Relaxed structures: Fm-3m Cs2PtCl6(111) on Fm-3m PbF2(111)

1 cell of Cs2PtCl6(111) on 3 of PbF2(111), with [1-10] along [1-21]; the film is strained by +0.5% and +0.5% in the plane and −0.2% along its normal. The learned potential PET-MAD placed the film on the substrate, for up to three pairs of terminations. DFT then relaxed up to 6 Å on each side of the interface, with the rest of the substrate held and the rest of the film rigid, and the same atoms of each slab alone.

The interface (24 Cl, 8 Cs, 36 F, 18 Pb and 4 Pt atoms), relaxed in r2SCAN+rVV10:
90
Lattice="0 7.2183 0 -6.2512 -3.6092 0 0 0 56" pbc="T T F"
F -4.169 0.006 7.286
F -0.001 0.006 7.286
F -2.085 3.616 7.286
Pb -4.174 -2.401 7.949
Pb -2.09 1.208 7.949
Pb -0.007 4.817 7.949
F -2.085 -1.197 8.876
F -4.168 2.412 8.876
F -0.001 2.412 8.876
F -4.166 -2.403 10.411
F -6.25 1.206 10.411
F -2.082 1.206 10.411
Pb -2.087 -1.2 11.336
Pb -4.171 2.409 11.336
Pb -0.003 2.409 11.336
F -4.168 0 12.206
F 0 0 12.206
F -2.084 3.609 12.206
F -2.084 -1.203 13.908
F -4.168 2.406 13.908
F 0 2.406 13.908
Pb -4.168 0 14.758
Pb 0 0 14.758
Pb -2.084 3.609 14.758
F -4.168 -2.406 15.609
F -2.084 1.203 15.609
F 0 4.812 15.609
F -4.168 0 17.311
F 0 0 17.311
F -2.084 3.609 17.311
Pb -4.168 -2.406 18.161
Pb -2.084 1.203 18.161
Pb 0 4.812 18.161
F -2.084 -1.203 19.012
F -4.168 2.406 19.012
F 0 2.406 19.012
F -4.168 -2.406 20.713
F -2.084 1.203 20.713
F 0 4.812 20.713
Pb -6.25 -1.203 21.569
Pb -4.168 2.408 21.568
Pb -2.082 6.013 21.567
F -4.172 -0.02 22.49
F -6.23 3.613 22.489
F -2.097 3.624 22.487
F -2.067 -1.149 24.027
F -4.128 2.364 24.027
F -0.048 2.394 24.029
Pb -4.117 -0.017 24.925
Pb -0.007 0.044 24.929
Pb -2.116 3.578 24.931
F -4.164 4.811 25.344
F 0 4.812 25.63
F -2.078 1.202 25.674
Cl -6.019 -2.429 28.279
Cl -3.144 -0.784 28.27
Cl -3.156 3.126 28.269
Cs -6.185 1.173 28.438
Pt -4.103 4.783 29.618
Cl -5.044 -0.798 31.008
Cl -5.047 3.146 31.006
Cl -2.211 4.78 31.001
Cs -2.018 1.172 31.082
Cs -4.098 4.781 34.03
Cl -1.058 -0.481 34.139
Cl -3.926 1.172 34.136
Cl -1.06 2.825 34.137
Pt -2.016 1.173 35.489
Cl -2.968 -0.485 36.84
Cl -0.105 1.17 36.839
Cl -2.97 2.827 36.84
Cs -6.183 1.171 36.947
Cs -2.014 1.172 39.883
Cl -5.226 -0.481 39.991
Cl -5.227 2.825 39.989
Cl -1.842 4.781 39.989
Pt -6.183 1.173 41.341
Cl -4.272 1.17 42.691
Cl -0.884 3.125 42.692
Cl -0.887 6.436 42.692
Cs -4.099 4.78 42.799
Cs -6.174 1.174 45.737
Cl -6.003 -2.438 45.873
Cl -3.144 -0.785 45.872
Cl -3.141 3.132 45.873
Pt -4.096 4.782 47.233
Cl -5.053 -0.78 48.578
Cs -2.014 1.172 48.626
Cl -5.054 3.125 48.579
Cl -2.183 4.782 48.581

The strained slab of Fm-3m Cs2PtCl6(111) alone (24 Cl, 8 Cs and 4 Pt atoms), relaxed in r2SCAN+rVV10:
36
Lattice="0 7.2183 0 -6.2512 -3.6092 0 0 0 33.6" pbc="T T F"
Cl -6.001 -2.441 6.65
Cs -6.173 1.167 6.617
Cl -3.135 -0.786 6.651
Cl -3.135 3.123 6.651
Pt -4.091 4.778 7.992
Cl -5.045 3.124 9.35
Cl -5.045 -0.787 9.351
Cl -2.182 4.778 9.35
Cs -2.006 1.168 9.47
Cs -4.089 4.772 12.412
Cl -1.049 -0.49 12.52
Cl -3.917 1.163 12.518
Cl -1.051 2.817 12.518
Pt -2.007 1.164 13.87
Cl -2.959 -0.493 15.221
Cl -0.096 1.162 15.22
Cl -2.961 2.818 15.221
Cs -6.174 1.162 15.328
Cs -2.005 1.163 18.264
Cl -5.216 -0.49 18.372
Cl -5.218 2.817 18.371
Cl -1.833 4.772 18.37
Pt -6.174 1.164 19.722
Cl -4.263 1.162 21.072
Cl -0.875 3.116 21.073
Cl -0.878 6.427 21.073
Cs -4.09 4.771 21.18
Cs -6.165 1.165 24.118
Cl -5.994 -2.447 24.255
Cl -3.135 -0.794 24.253
Cl -3.132 3.123 24.255
Pt -4.087 4.774 25.614
Cl -5.044 -0.789 26.96
Cs -2.005 1.164 27.008
Cl -5.045 3.117 26.96
Cl -2.174 4.773 26.963
